Relaxed surfaces of TiSc2B4O (R-3m)

Miller indices refer to the conventional cell with roughly a = 3.1 Å, c = 28.2 Å. A slab's termination, or an adsorbate's site, needn't be the most stable one. Unless it was free, the lattice is the bulk crystal's, which may come from another functional.

A (0001) slab (8 B, 2 O, 4 Sc and 2 Ti atoms), relaxed in r2SCAN with the first 8 atoms held:
16
Lattice="3.0769 0 0 -1.5385 2.6647 0 0 0 32.3981" pbc="T T F"
Ti 1.538 0.888 12.169
B 0 1.776 13.744
B 0 0 13.81
Sc 1.538 0.888 15.51
O 0 1.776 16.888
Sc 0 0 18.265
B 1.538 0.888 19.965
B 0 1.776 20.031
O 0 0 7.724
Sc 1.538 0.888 8.561
B 0 0 10.601
B 0 1.776 10.556
Ti 0 0 21.603
B 1.538 0.888 23.209
B 0 1.776 23.22
Sc 0 0 24.938

A (0001) slab (16 B, 4 O, 8 Sc and 4 Ti atoms), relaxed in r2SCAN:
32
Lattice="3.0769 0 0 0 5.3294 0 0 0 33.7753" pbc="T T F"
O 0 5.315 7.748
Sc 1.538 0.82 8.716
Sc 0 3.625 8.803
B 1.538 2.651 10.535
B 1.538 4.449 10.54
B 0 0.009 10.648
B 0 1.773 10.569
Ti 1.538 0.894 12.174
Ti 0 3.545 12.159
B 1.538 4.441 13.748
B 0 1.777 13.753
B 1.538 2.666 13.804
B 0 5.328 13.809
Sc 1.538 0.888 15.517
Sc 0 3.553 15.514
O 0 1.778 16.887
O 1.538 4.44 16.889
Sc 0 0 18.258
Sc 1.538 2.665 18.261
B 1.538 0.89 19.966
B 0 1.777 20.027
B 0 3.552 19.971
B 1.538 4.44 20.022
Ti 1.538 2.673 21.616
Ti 0 5.324 21.601
B 1.538 0.879 23.127
B 0 1.769 23.236
B 0 3.567 23.24
B 1.538 4.444 23.206
Sc 1.538 2.592 24.972
Sc 0 0.068 25.059
O 1.538 0.902 26.027

A (01-18) slab (20 B, 5 O, 10 Sc and 5 Ti atoms), relaxed in r2SCAN:
40
Lattice="3.0769 0 0 0 11.8137 0 0 0 24.2793" pbc="T T F"
B 0 5.137 7.623
Sc 1.538 7.025 7.746
B 1.538 1.028 7.78
O 0 8.65 7.782
Ti 0 2.701 7.975
Sc 1.538 10.271 8.004
B 1.538 4.532 8.085
B 0 0.407 8.284
B 1.538 3.473 9.604
B 0 11.14 9.739
O 1.538 7.016 9.942
Sc 0 5.393 9.955
Ti 1.538 1.097 10.083
Sc 0 8.653 10.089
B 0 2.893 10.285
B 1.538 10.544 10.404
B 0 1.877 11.753
B 1.538 9.518 11.867
Sc 1.538 3.753 12.047
O 0 5.402 12.14
Ti 0 11.309 12.14
Sc 1.538 7.052 12.233
B 1.538 1.287 12.413
B 0 8.927 12.527
B 1.538 0.261 13.875
B 0 7.912 13.995
Sc 0 2.151 14.191
Ti 1.538 9.708 14.196
O 1.538 3.789 14.337
Sc 0 5.412 14.325
B 0 11.478 14.54
B 1.538 7.332 14.676
B 0 10.398 15.995
B 1.538 6.273 16.195
Sc 1.538 0.534 16.276
Ti 0 8.104 16.304
O 0 2.155 16.498
Sc 1.538 3.78 16.533
B 1.538 9.777 16.499
B 0 5.668 16.657

A (0 1 -1 11) slab (48 B, 12 O, 24 Sc and 12 Ti atoms), relaxed in r2SCAN:
96
Lattice="3.0769 0 0 0 27.1687 0 0 0 26.0078" pbc="T T F"
O 0 0.454 7.567
Sc 1.538 1.685 7.778
Sc 0 15.433 7.803
B 1.538 4.245 8.089
B 0 17.851 8.092
B 0 3.565 8.54
Ti 0 5.84 8.485
B 0 8.25 8.513
B 1.538 17.15 8.506
Ti 1.538 19.435 8.492
B 1.538 21.846 8.508
B 1.538 7.596 8.894
Sc 1.538 10.076 8.898
B 0 21.187 8.884
Sc 0 23.673 8.897
O 0 11.609 9.246
O 1.538 25.208 9.248
Sc 0 26.828 9.509
Sc 1.538 13.23 9.567
B 1.538 15.789 9.689
B 0 2.267 9.764
B 1.538 6.331 10.234
B 0 15.106 10.248
B 0 19.917 10.235
B 1.538 1.526 10.255
Ti 1.538 3.928 10.341
Ti 0 17.495 10.332
B 0 5.654 10.814
B 1.538 19.236 10.808
Sc 1.538 21.752 10.848
Sc 0 8.167 10.854
O 1.538 9.766 11.084
O 0 23.35 11.078
B 1.538 0.267 11.503
Sc 0 11.358 11.466
B 0 13.857 11.501
Sc 1.538 24.942 11.468
Ti 0 1.987 12.106
B 0 4.421 12.11
B 1.538 13.18 12.074
Ti 1.538 15.572 12.11
B 1.538 17.995 12.096
B 0 26.762 12.064
B 1.538 3.722 12.663
Sc 1.538 6.232 12.676
B 0 17.305 12.655
Sc 0 19.809 12.669
O 0 7.838 13.008
O 1.538 21.415 13
Sc 1.538 9.444 13.339
Sc 0 23.022 13.332
B 0 25.531 13.345
B 1.538 11.948 13.353
Ti 1.538 0.098 13.902
B 1.538 2.492 13.944
B 0 11.258 13.912
Ti 0 13.681 13.898
B 0 16.073 13.934
B 1.538 24.833 13.898
B 0 1.818 14.504
Sc 0 4.312 14.54
B 1.538 15.397 14.506
Sc 1.538 17.895 14.542
O 1.538 5.903 14.93
O 0 19.487 14.924
Sc 0 7.501 15.16
B 0 10.017 15.2
Sc 1.538 21.087 15.154
B 1.538 23.599 15.194
Ti 1.538 11.759 15.676
Ti 0 25.325 15.667
B 0 0.559 15.753
B 1.538 9.337 15.773
B 1.538 14.148 15.76
B 0 22.923 15.774
B 1.538 26.987 16.244
B 0 13.464 16.318
Sc 0 16.024 16.44
Sc 1.538 2.425 16.499
O 0 4.045 16.76
O 1.538 17.644 16.761
Sc 1.538 5.58 17.11
B 1.538 8.067 17.124
Sc 0 19.177 17.11
B 0 21.657 17.114
B 0 7.407 17.5
Ti 0 9.818 17.516
B 0 12.104 17.501
B 1.538 21.004 17.495
Ti 1.538 23.414 17.522
B 1.538 25.688 17.468
B 1.538 11.403 17.916
B 0 25.009 17.918
Sc 0 0.4 18.23
Sc 1.538 13.821 18.205
O 1.538 1.631 18.441

A (1 0 -1 10) slab (24 B, 6 O, 12 Sc and 6 Ti atoms), relaxed in r2SCAN:
48
Lattice="3.0769 0 0 0 12.9602 0 0 0 25.558" pbc="T T F"
Sc 0 7.143 7.641
B 0 4.47 7.658
B 1.538 0.382 7.847
Ti 1.538 2.844 7.994
O 0 9.258 7.981
B 1.538 5.171 8.081
Sc 0 11.423 8.174
B 0 0.986 8.336
B 1.538 6.447 9.396
Sc 1.538 8.918 9.49
B 0 2.273 9.661
O 1.538 11.142 9.798
Ti 0 4.68 9.916
B 0 7.011 10.084
Sc 1.538 0.364 10.254
B 1.538 2.853 10.349
B 0 8.285 11.319
Sc 0 10.729 11.444
B 1.538 4.112 11.623
Ti 1.538 6.484 11.835
O 0 12.956 11.798
B 1.538 8.851 12.007
Sc 0 2.226 12.176
B 0 4.674 12.305
B 1.538 10.112 13.253
Sc 1.538 12.56 13.382
B 0 5.935 13.551
Ti 0 8.302 13.722
O 1.538 1.83 13.76
B 0 10.674 13.935
Sc 1.538 4.058 14.114
B 1.538 6.501 14.239
B 0 11.933 15.209
Sc 0 1.462 15.304
B 1.538 7.775 15.474
Ti 1.538 10.107 15.642
O 0 3.644 15.76
B 1.538 12.513 15.897
Sc 0 5.869 16.068
B 0 8.339 16.162
B 1.538 0.84 17.222
Sc 1.538 3.364 17.384
B 0 9.615 17.477
O 1.538 5.528 17.577
Ti 0 11.942 17.564
B 0 1.444 17.711
Sc 1.538 7.643 17.917
B 1.538 10.316 17.9
